Relaxed structures from a DFT study of C on O's site next to Si on Al's site in Al2O3 (R-3c)

They can include metastable forms, forms that only their symmetry keeps from distorting, and reference structures, such as a clean host or a free molecule. Many lattices were held, and may come from another functional. Learned potentials proposed many of the starting structures, and made any amorphous part.

A supercell with the defect (31 Al, 1 C, 47 O and 1 Si atoms, charge -3), relaxed in HSE06:
80
Lattice="4.7596 8.2438 0 9.5191 0 0 4.7596 -2.7479 -8.6642" pbc="T T T"
Al 16.658 4.114 -8.478
Al 9.55 0.003 -8.445
Al 14.284 0.008 -8.422
Al 11.901 4.123 -8.435
O 5.577 -1.411 -7.737
O 7.952 -0.037 -7.743
O 14.989 1.539 -7.653
O 12.661 5.533 -7.664
O 10.445 -1.378 -7.576
O 12.618 -0.105 -7.576
O 10.28 1.504 -7.6
O 8.062 2.744 -7.601
O 12.813 2.744 -7.594
O 10.245 4.015 -7.582
O 15.004 4.03 -7.607
O 17.38 5.601 -7.598
Al 7.166 1.22 -6.772
Al 14.189 5.511 -6.766
Al 9.578 5.573 -6.764
Al 11.902 1.388 -6.74
Al 11.876 -1.394 -6.274
Al 14.323 2.735 -6.28
Al 9.513 2.777 -6.278
C 6.373 0.12 -5.455
O 3.972 -1.532 -5.415
O 8.831 -1.491 -5.383
O 11.163 0.11 -5.423
O 8.692 1.429 -5.424
O 13.308 1.41 -5.424
O 6.406 2.728 -5.418
O 11.169 2.65 -5.422
O 8.797 4.247 -5.413
O 13.552 4.225 -5.423
O 10.984 5.435 -5.4
O 15.724 5.499 -5.409
Si 7.106 -1.329 -4.938
Al 4.714 0.005 -4.591
Al 7.146 4.125 -4.586
Al 9.535 0.077 -4.53
Al 11.932 4.064 -4.52
Al 7.081 1.379 -4.133
Al 11.9 1.369 -4.103
Al 9.466 5.478 -4.072
Al 14.325 5.466 -4.072
O 3.25 0.012 -3.271
O 7.874 2.882 -3.264
O 7.822 5.379 -3.252
O 5.457 1.289 -3.172
O 10.306 1.297 -3.239
O 12.62 2.794 -3.241
O 5.701 4.096 -3.237
O 10.443 4.122 -3.245
O 15.01 6.985 -3.245
O 8.185 0.193 -3.145
O 12.784 5.15 -3.133
O 10.014 6.942 -3.132
Al 11.909 6.839 -2.606
Al 4.74 2.737 -2.385
Al 9.521 2.747 -2.402
Al 7.132 6.89 -2.397
Al 4.743 0.008 -1.912
Al 9.53 0.029 -1.881
Al 7.133 4.113 -1.942
Al 11.922 4.089 -1.872
O 1.654 -0.123 -1.091
O 6.414 -0.116 -1.096
O 4.033 1.472 -1.077
O 8.771 1.531 -1.095
O 6.242 2.746 -1.066
O 10.968 2.757 -1.085
O 4.086 4 -1.092
O 8.776 4.028 -1.106
O 6.4 5.597 -1.09
O 11.181 5.606 -1.113
O 8.568 6.848 -1.09
O 13.369 6.868 -1.095
Al 9.521 5.506 -0.261
Al 7.148 1.356 -0.249
Al 4.755 5.497 -0.241
Al 2.392 1.375 -0.033

A supercell with the defect (31 Al, 1 C, 47 O and 1 Si atoms, charge -3), relaxed in PBEsol:
80
Lattice="4.7596 8.2438 0 9.5191 0 0 4.7596 -2.7479 -8.6642" pbc="T T T"
Al 16.658 4.115 -8.475
Al 9.55 0.002 -8.442
Al 14.285 0.009 -8.417
Al 11.9 4.125 -8.432
O 5.579 -1.414 -7.733
O 7.95 -0.038 -7.735
O 14.991 1.544 -7.655
O 12.657 5.537 -7.654
O 10.451 -1.379 -7.581
O 12.618 -0.106 -7.575
O 10.278 1.504 -7.598
O 8.06 2.743 -7.599
O 12.814 2.745 -7.592
O 10.242 4.01 -7.587
O 15.003 4.032 -7.606
O 17.381 5.6 -7.595
Al 7.164 1.232 -6.774
Al 14.194 5.515 -6.767
Al 9.575 5.567 -6.765
Al 11.902 1.388 -6.739
Al 11.879 -1.394 -6.272
Al 14.32 2.736 -6.279
Al 9.513 2.776 -6.277
C 6.364 0.119 -5.469
O 3.972 -1.533 -5.408
O 8.85 -1.483 -5.4
O 11.166 0.111 -5.422
O 8.684 1.428 -5.418
O 13.309 1.412 -5.421
O 11.167 2.648 -5.419
O 6.41 2.722 -5.425
O 8.794 4.246 -5.416
O 13.553 4.228 -5.418
O 10.972 5.417 -5.419
O 15.725 5.497 -5.411
Si 7.105 -1.333 -4.95
Al 4.715 0.005 -4.589
Al 7.145 4.124 -4.588
Al 9.533 0.072 -4.534
Al 11.93 4.069 -4.521
Al 7.082 1.374 -4.138
Al 11.899 1.37 -4.102
Al 9.471 5.477 -4.075
Al 14.322 5.47 -4.074
O 3.254 0.011 -3.268
O 7.872 2.879 -3.266
O 7.824 5.378 -3.252
O 5.457 1.286 -3.176
O 10.302 1.292 -3.235
O 12.618 2.797 -3.237
O 5.701 4.095 -3.241
O 10.446 4.122 -3.242
O 15.009 6.988 -3.245
O 8.175 0.186 -3.142
O 12.786 5.157 -3.121
O 10.024 6.94 -3.128
Al 11.912 6.838 -2.602
Al 4.741 2.74 -2.386
Al 9.519 2.746 -2.403
Al 7.134 6.888 -2.397
Al 4.744 0.009 -1.908
Al 9.532 0.029 -1.877
Al 7.134 4.113 -1.942
Al 11.92 4.085 -1.867
O 1.659 -0.121 -1.088
O 6.415 -0.119 -1.097
O 4.031 1.474 -1.075
O 8.77 1.532 -1.095
O 6.241 2.747 -1.068
O 10.968 2.75 -1.081
O 4.088 4 -1.089
O 8.778 4.026 -1.106
O 6.402 5.598 -1.092
O 11.182 5.606 -1.111
O 8.568 6.85 -1.089
O 13.368 6.869 -1.094
Al 7.148 1.356 -0.25
Al 9.522 5.509 -0.263
Al 4.756 5.498 -0.243
Al 2.391 1.376 -0.034

A supercell with the defect (31 Al, 1 C, 47 O and 1 Si atoms, charge -3), relaxed in RPBE:
80
Lattice="4.7596 8.2438 0 9.5191 0 0 4.7596 -2.7479 -8.6642" pbc="T T T"
Al 16.658 4.114 -8.478
Al 9.549 0.001 -8.44
Al 14.286 0.009 -8.415
Al 11.899 4.125 -8.431
O 5.58 -1.409 -7.725
O 7.953 -0.041 -7.725
O 14.994 1.54 -7.653
O 10.447 -1.379 -7.581
O 12.621 -0.102 -7.574
O 10.281 1.5 -7.597
O 8.055 2.742 -7.599
O 12.81 2.745 -7.592
O 10.243 4.014 -7.587
O 15.006 4.036 -7.606
O 12.654 5.535 -7.649
O 17.384 5.596 -7.595
Al 7.162 1.23 -6.772
Al 14.193 5.514 -6.769
Al 9.576 5.568 -6.766
Al 11.902 1.388 -6.738
Al 11.879 -1.394 -6.272
Al 14.321 2.736 -6.279
Al 9.512 2.775 -6.278
C 6.362 0.118 -5.472
O 3.973 -1.528 -5.41
O 8.846 -1.477 -5.408
O 11.163 0.108 -5.422
O 8.686 1.427 -5.419
O 13.314 1.412 -5.421
O 6.408 2.724 -5.426
O 11.165 2.652 -5.42
O 8.793 4.243 -5.417
O 13.551 4.225 -5.419
O 10.98 5.419 -5.425
O 15.728 5.497 -5.412
Si 7.105 -1.33 -4.953
Al 4.719 0.006 -4.591
Al 7.146 4.123 -4.588
Al 9.531 0.071 -4.534
Al 11.93 4.071 -4.521
Al 7.079 1.37 -4.141
Al 11.899 1.37 -4.102
Al 9.471 5.477 -4.077
Al 14.322 5.471 -4.076
O 3.252 0.01 -3.269
O 7.874 2.875 -3.267
O 7.826 5.382 -3.252
O 5.46 1.288 -3.178
O 10.303 1.295 -3.236
O 12.62 2.795 -3.237
O 5.697 4.095 -3.242
O 10.442 4.123 -3.244
O 15.01 6.984 -3.246
O 8.17 0.186 -3.139
O 12.787 5.162 -3.12
O 10.028 6.935 -3.127
Al 11.912 6.838 -2.614
Al 4.741 2.739 -2.386
Al 9.519 2.746 -2.402
Al 7.133 6.888 -2.397
Al 4.745 0.009 -1.908
Al 9.531 0.029 -1.876
Al 7.134 4.113 -1.943
Al 11.92 4.086 -1.866
O 1.657 -0.115 -1.088
O 6.413 -0.115 -1.097
O 4.027 1.47 -1.074
O 8.769 1.528 -1.093
O 6.244 2.747 -1.068
O 10.973 2.749 -1.081
O 4.085 4.002 -1.087
O 8.776 4.03 -1.106
O 6.4 5.595 -1.092
O 11.179 5.603 -1.112
O 8.572 6.851 -1.088
O 13.372 6.868 -1.095
Al 7.148 1.355 -0.25
Al 9.522 5.509 -0.263
Al 4.755 5.498 -0.242
Al 2.391 1.376 -0.031

A supercell with the defect (31 Al, 1 C, 47 O and 1 Si atoms, charge -3), relaxed in r2SCAN:
80
Lattice="4.7596 8.2438 0 9.5191 0 0 4.7596 -2.7479 -8.6642" pbc="T T T"
Al 16.658 4.115 -8.48
Al 9.549 0.002 -8.445
Al 14.285 0.007 -8.423
Al 11.901 4.124 -8.435
O 5.577 -1.414 -7.738
O 7.951 -0.036 -7.742
O 14.991 1.538 -7.652
O 12.662 5.533 -7.662
O 10.448 -1.377 -7.577
O 12.619 -0.104 -7.576
O 10.28 1.502 -7.599
O 8.062 2.744 -7.6
O 12.813 2.744 -7.592
O 10.245 4.014 -7.583
O 15.004 4.032 -7.606
O 17.382 5.599 -7.597
Al 7.163 1.222 -6.772
Al 14.191 5.515 -6.765
Al 9.578 5.57 -6.764
Al 11.902 1.388 -6.738
Al 11.878 -1.394 -6.274
Al 14.321 2.737 -6.281
Al 9.511 2.777 -6.279
C 6.37 0.12 -5.459
O 3.971 -1.529 -5.412
O 8.839 -1.485 -5.389
O 11.165 0.111 -5.422
O 8.689 1.428 -5.422
O 13.309 1.411 -5.422
O 6.404 2.728 -5.417
O 11.167 2.65 -5.421
O 8.794 4.245 -5.413
O 13.55 4.227 -5.421
O 10.978 5.429 -5.405
O 15.725 5.498 -5.408
Si 7.105 -1.327 -4.947
Al 4.715 0.006 -4.59
Al 7.145 4.125 -4.584
Al 9.537 0.076 -4.531
Al 11.93 4.065 -4.52
Al 7.083 1.378 -4.136
Al 11.901 1.369 -4.103
Al 9.465 5.477 -4.074
Al 14.323 5.467 -4.073
O 3.252 0.011 -3.269
O 7.875 2.88 -3.264
O 7.822 5.378 -3.252
O 5.458 1.287 -3.175
O 10.306 1.296 -3.238
O 12.621 2.793 -3.24
O 5.701 4.096 -3.237
O 10.444 4.122 -3.244
O 15.011 6.984 -3.245
O 8.183 0.19 -3.144
O 12.783 5.153 -3.128
O 10.019 6.937 -3.129
Al 11.911 6.837 -2.612
Al 4.742 2.736 -2.384
Al 9.522 2.747 -2.401
Al 7.132 6.889 -2.395
Al 4.745 0.006 -1.912
Al 9.529 0.029 -1.881
Al 7.133 4.113 -1.943
Al 11.922 4.089 -1.872
O 1.654 -0.121 -1.09
O 6.413 -0.114 -1.095
O 4.033 1.471 -1.077
O 8.77 1.531 -1.095
O 6.241 2.747 -1.067
O 10.969 2.755 -1.085
O 4.086 4.001 -1.091
O 8.776 4.029 -1.106
O 6.401 5.597 -1.09
O 11.181 5.604 -1.11
O 8.568 6.848 -1.09
O 13.37 6.868 -1.095
Al 9.522 5.507 -0.259
Al 7.148 1.356 -0.248
Al 4.755 5.497 -0.24
Al 2.392 1.375 -0.034
